Relaxed structures from a DFT study of the reaction Cl* + H* → HCl(g) (recombinative desorption) with one atom from each of two neighbouring top atoms that aren't dimerised (GeH-Cl and GeH-H) on otherwise H-covered Si(001)-2×1, with its top two layers of Ge

They can include metastable forms and reference structures, such as a clean host or a free molecule. Learned potentials proposed many of the starting structures, and made any amorphous part.

A slab (ClGe32H49Si80), relaxed in r2SCAN+rVV10 with the first 64 atoms held:
162
Lattice="15.3748 0 0 0 15.3748 0 0 0 25" pbc="T T F"
H 1.922 0.789 6
H 5.766 0.789 6
H 9.609 0.789 6
H 13.453 0.789 6
H 1.922 3.055 6
H 5.766 3.055 6
H 9.609 3.055 6
H 13.453 3.055 6
H 1.922 4.633 6
H 5.766 4.633 6
H 9.609 4.633 6
H 13.453 4.633 6
H 1.922 6.899 6
H 5.766 6.899 6
H 9.609 6.899 6
H 13.453 6.899 6
H 1.922 8.476 6
H 5.766 8.476 6
H 9.609 8.476 6
H 13.453 8.476 6
H 1.922 10.742 6
H 5.766 10.742 6
H 9.609 10.742 6
H 13.453 10.742 6
H 1.922 12.32 6
H 5.766 12.32 6
H 9.609 12.32 6
H 13.453 12.32 6
H 1.922 14.586 6
H 5.766 14.586 6
H 9.609 14.586 6
H 13.453 14.586 6
Si 1.922 1.922 6.968
Si 5.766 1.922 6.968
Si 9.609 1.922 6.968
Si 13.453 1.922 6.968
Si 1.922 5.766 6.968
Si 5.766 5.766 6.968
Si 9.609 5.766 6.968
Si 13.453 5.766 6.968
Si 1.922 9.609 6.968
Si 5.766 9.609 6.968
Si 9.609 9.609 6.968
Si 13.453 9.609 6.968
Si 1.922 13.453 6.968
Si 5.766 13.453 6.968
Si 9.609 13.453 6.968
Si 13.453 13.453 6.968
Si 0 1.922 8.327
Si 3.844 1.922 8.327
Si 7.687 1.922 8.327
Si 11.531 1.922 8.327
Si 0 5.766 8.327
Si 3.844 5.766 8.327
Si 7.687 5.766 8.327
Si 11.531 5.766 8.327
Si 0 9.609 8.327
Si 3.844 9.609 8.327
Si 7.687 9.609 8.327
Si 11.531 9.609 8.327
Si 0 13.453 8.327
Si 3.844 13.453 8.327
Si 7.687 13.453 8.327
Si 11.531 13.453 8.327
Si 3.872 0 9.687
Si 7.662 0 9.686
Si 11.557 0 9.685
Si 15.349 0 9.685
Si 3.862 3.84 9.675
Si 7.673 3.848 9.693
Si 11.544 3.847 9.692
Si 15.355 3.839 9.674
Si 3.87 7.687 9.685
Si 7.656 7.687 9.684
Si 11.561 7.687 9.684
Si 15.35 7.687 9.682
Si 3.862 11.535 9.675
Si 7.673 11.527 9.693
Si 11.544 11.527 9.692
Si 15.356 11.536 9.674
Si 1.923 0 10.975
Si 9.61 0 10.977
Si 1.921 3.841 10.973
Si 9.608 3.878 11.02
Si 1.921 7.687 10.974
Si 9.607 7.688 10.969
Si 1.921 11.534 10.973
Si 9.609 11.497 11.02
Si 5.768 0 11.118
Si 13.453 0 11.112
Si 5.756 3.827 11.089
Si 13.46 3.827 11.086
Si 5.764 7.688 11.117
Si 13.457 7.687 11.11
Si 5.756 11.549 11.089
Si 13.461 11.548 11.086
Si 1.923 1.921 12.289
Si 9.61 1.927 12.295
Si 1.919 5.763 12.286
Si 1.92 9.611 12.285
Si 9.611 13.448 12.294
Si 1.923 13.453 12.29
Si 9.617 5.826 12.352
Si 9.617 9.549 12.352
Si 5.766 1.924 12.505
Si 13.454 1.921 12.499
Si 5.752 5.733 12.473
Si 13.463 5.735 12.464
Si 5.752 9.642 12.473
Si 13.463 9.641 12.463
Si 5.767 13.451 12.505
Si 13.454 13.453 12.499
Ge 0.084 1.922 13.799
Ge 3.758 1.924 13.803
Ge 7.776 1.927 13.808
Ge 11.449 1.924 13.803
Ge 7.739 5.729 13.81
Ge 0.075 5.759 13.786
Ge 3.756 5.763 13.795
Ge 11.497 5.766 13.805
Ge 0.075 9.616 13.786
Ge 3.756 9.613 13.794
Ge 7.739 9.645 13.811
Ge 11.498 9.609 13.804
Ge 7.776 13.448 13.806
Ge 0.085 13.453 13.8
Ge 3.759 13.451 13.804
Ge 11.449 13.451 13.804
Ge 0.684 0.001 15.123
Ge 3.16 0.001 15.125
Ge 8.374 -0.001 15.127
Ge 10.849 0.001 15.126
Ge 0.679 3.846 15.121
Ge 3.155 3.846 15.124
Ge 10.862 3.85 15.129
Ge 0.666 7.688 15.1
Ge 3.133 7.688 15.106
Ge 7.32 7.687 15.143
Ge 0.681 11.528 15.12
Ge 3.156 11.528 15.124
Ge 10.861 11.525 15.129
Ge 8.387 3.836 15.154
Ge 11.682 7.688 15.224
Ge 8.387 11.539 15.153
H 5.821 7.686 15.473
H 13.076 7.686 15.859
H 10.642 7.689 16.335
H 0.086 0 16.537
H 3.756 0.002 16.539
H 7.777 -0.001 16.542
H 11.445 0.002 16.54
H 0.077 3.848 16.533
H 3.753 3.849 16.538
H 11.459 3.843 16.543
H 0.087 7.688 16.52
H 3.697 7.689 16.533
H 0.08 11.525 16.533
H 3.754 11.525 16.538
H 11.457 11.532 16.544
H 7.786 3.837 16.564
H 7.785 11.542 16.563
Cl 8.165 7.683 17.157

A slab (Ge32H48Si80), relaxed in r2SCAN+rVV10 with the first 64 atoms held:
160
Lattice="15.3748 0 0 0 15.3748 0 0 0 25" pbc="T T F"
H 1.922 0.789 6
H 5.766 0.789 6
H 9.609 0.789 6
H 13.453 0.789 6
H 1.922 3.055 6
H 5.766 3.055 6
H 9.609 3.055 6
H 13.453 3.055 6
H 1.922 4.633 6
H 5.766 4.633 6
H 9.609 4.633 6
H 13.453 4.633 6
H 1.922 6.899 6
H 5.766 6.899 6
H 9.609 6.899 6
H 13.453 6.899 6
H 1.922 8.476 6
H 5.766 8.476 6
H 9.609 8.476 6
H 13.453 8.476 6
H 1.922 10.742 6
H 5.766 10.742 6
H 9.609 10.742 6
H 13.453 10.742 6
H 1.922 12.32 6
H 5.766 12.32 6
H 9.609 12.32 6
H 13.453 12.32 6
H 1.922 14.586 6
H 5.766 14.586 6
H 9.609 14.586 6
H 13.453 14.586 6
Si 1.922 1.922 6.968
Si 5.766 1.922 6.968
Si 9.609 1.922 6.968
Si 13.453 1.922 6.968
Si 1.922 5.766 6.968
Si 5.766 5.766 6.968
Si 9.609 5.766 6.968
Si 13.453 5.766 6.968
Si 1.922 9.609 6.968
Si 5.766 9.609 6.968
Si 9.609 9.609 6.968
Si 13.453 9.609 6.968
Si 1.922 13.453 6.968
Si 5.766 13.453 6.968
Si 9.609 13.453 6.968
Si 13.453 13.453 6.968
Si 0 1.922 8.327
Si 3.844 1.922 8.327
Si 7.687 1.922 8.327
Si 11.531 1.922 8.327
Si 0 5.766 8.327
Si 3.844 5.766 8.327
Si 7.687 5.766 8.327
Si 11.531 5.766 8.327
Si 0 9.609 8.327
Si 3.844 9.609 8.327
Si 7.687 9.609 8.327
Si 11.531 9.609 8.327
Si 0 13.453 8.327
Si 3.844 13.453 8.327
Si 7.687 13.453 8.327
Si 11.531 13.453 8.327
Si 3.869 0 9.684
Si 7.662 0 9.684
Si 11.557 0 9.684
Si 15.349 0 9.684
Si 3.869 3.844 9.684
Si 7.662 3.844 9.684
Si 11.556 3.844 9.684
Si 15.349 3.844 9.684
Si 3.869 7.687 9.684
Si 7.662 7.687 9.684
Si 11.557 7.687 9.684
Si 15.349 7.687 9.684
Si 3.869 11.531 9.684
Si 7.662 11.531 9.684
Si 11.557 11.531 9.684
Si 15.35 11.531 9.684
Si 1.922 0 10.975
Si 9.609 0 10.975
Si 1.922 3.844 10.975
Si 9.609 3.844 10.975
Si 1.922 7.687 10.975
Si 9.609 7.687 10.975
Si 1.922 11.532 10.975
Si 9.609 11.531 10.975
Si 5.766 0 11.111
Si 13.453 0 11.111
Si 5.766 3.844 11.111
Si 13.453 3.844 11.111
Si 5.766 7.688 11.111
Si 13.453 7.688 11.111
Si 5.766 11.531 11.111
Si 13.453 11.531 11.111
Si 1.922 1.922 12.29
Si 9.609 1.922 12.29
Si 1.922 5.766 12.29
Si 9.609 5.766 12.29
Si 1.922 9.609 12.289
Si 9.609 9.609 12.29
Si 1.922 13.453 12.29
Si 9.609 13.453 12.289
Si 5.766 1.922 12.501
Si 13.453 1.922 12.5
Si 5.766 5.766 12.501
Si 13.453 5.766 12.501
Si 5.765 9.609 12.501
Si 13.453 9.609 12.501
Si 5.766 13.453 12.501
Si 13.453 13.453 12.501
Ge 0.084 1.922 13.8
Ge 3.76 1.922 13.801
Ge 7.771 1.923 13.801
Ge 11.447 1.922 13.8
Ge 0.084 5.766 13.8
Ge 3.76 5.766 13.801
Ge 7.772 5.766 13.801
Ge 11.447 5.766 13.801
Ge 0.084 9.61 13.8
Ge 3.759 9.61 13.8
Ge 7.771 9.609 13.801
Ge 11.447 9.609 13.801
Ge 0.084 13.453 13.801
Ge 3.76 13.453 13.802
Ge 7.772 13.453 13.8
Ge 11.447 13.453 13.801
Ge 0.685 0.001 15.124
Ge 3.16 0.001 15.125
Ge 8.371 0 15.123
Ge 10.846 0.001 15.123
Ge 0.683 3.844 15.123
Ge 3.158 3.844 15.124
Ge 8.372 3.844 15.125
Ge 10.847 3.844 15.123
Ge 0.684 7.688 15.123
Ge 3.159 7.689 15.123
Ge 8.371 7.687 15.125
Ge 10.847 7.687 15.125
Ge 0.685 11.531 15.123
Ge 3.16 11.531 15.124
Ge 8.371 11.532 15.123
Ge 10.846 11.531 15.123
H 0.087 0.001 16.539
H 3.758 0.002 16.539
H 7.774 -0.001 16.538
H 11.443 0.002 16.538
H 0.085 3.843 16.537
H 3.756 3.844 16.539
H 7.776 3.846 16.54
H 11.446 3.844 16.537
H 0.087 7.688 16.538
H 3.757 7.691 16.538
H 7.774 7.686 16.539
H 11.444 7.687 16.539
H 0.087 11.531 16.538
H 3.757 11.531 16.539
H 7.774 11.533 16.538
H 11.443 11.531 16.538
